Relaxed point defects in InSiSe3 (R-3)

Each is one defect in a periodic cell, named by the atoms that it adds and removes. Nearby atoms may have rearranged, and its site needn't be the most stable one. Unless it was free, the lattice is the bulk crystal's, which may come from another functional.

One Se vacancy (In14Se41Si14), relaxed in HSE06+D3(BJ):
69
Lattice="3.2219 9.3007 -6.55 -6.4437 7.4406 6.55 9.6656 1.8601 6.55" pbc="T T T"
Si 3.597 9.295 -5.174
Se 4.312 7.5 -1.752
Se 1.09 9.253 -1.752
Se 4.286 11.14 -1.762
Se 1.141 12.962 -1.828
Se 1.026 5.559 -1.749
Se 7.572 9.292 -1.722
Si 3.21 5.612 -1.147
Si -0.019 11.13 -1.14
Si 6.455 11.163 -1.097
In 0.055 14.746 -0.182
In -0.044 3.706 0.03
In -0.017 7.429 -0.018
In 6.461 7.457 -0.001
In 3.216 9.295 0.005
In 9.71 9.339 0.046
In 3.234 12.995 0.005
Si 3.222 5.552 1.113
Si -0.007 11.179 1.117
Si 6.43 11.165 1.16
Se -1.053 1.85 1.715
Se 2.159 3.634 1.715
Se 5.398 5.586 1.746
Se 2.111 7.429 1.739
Se -1.086 9.286 1.748
Se 11.838 9.312 1.723
Se 2.17 11.163 1.749
Se -1.085 13.103 1.705
Se 2.009 14.881 1.705
Se -1.061 5.611 1.759
Se 8.564 7.465 1.762
Se 5.34 9.265 1.757
Se 8.597 11.181 1.803
Se 5.322 13.058 1.767
Se -2.201 7.43 4.747
Se -2.068 11.226 4.703
Se 4.333 3.749 4.839
Se 1.076 5.536 4.801
Se 7.525 5.565 4.792
Se 4.244 7.427 4.806
Se -5.381 9.316 4.828
Se 1.059 9.341 4.793
Se 7.505 9.341 4.806
Se 4.305 11.129 4.801
Se 1.04 13.017 4.801
Se 7.462 13.024 4.814
Se 4.295 14.908 4.783
Se 7.534 16.741 4.832
Se 7.578 1.859 4.861
Si -0.015 7.436 5.385
Si 6.431 7.44 5.425
Si 3.222 13.024 5.419
In -3.17 9.438 6.338
In 3.21 9.295 6.538
In 6.485 3.695 6.591
In 3.229 5.573 6.568
In 0.011 11.182 6.569
In 6.426 11.164 6.565
In 6.397 14.903 6.567
Si -0.061 7.439 7.642
Si 6.422 7.443 7.682
Si 3.204 13.022 7.675
Se -1.227 9.293 8.242
Se 5.345 5.558 8.326
Se 2.114 7.445 8.285
Se 5.318 9.325 8.302
Se 2.124 11.114 8.296
Se 5.381 13.014 8.312
Si 3.269 9.304 12.213
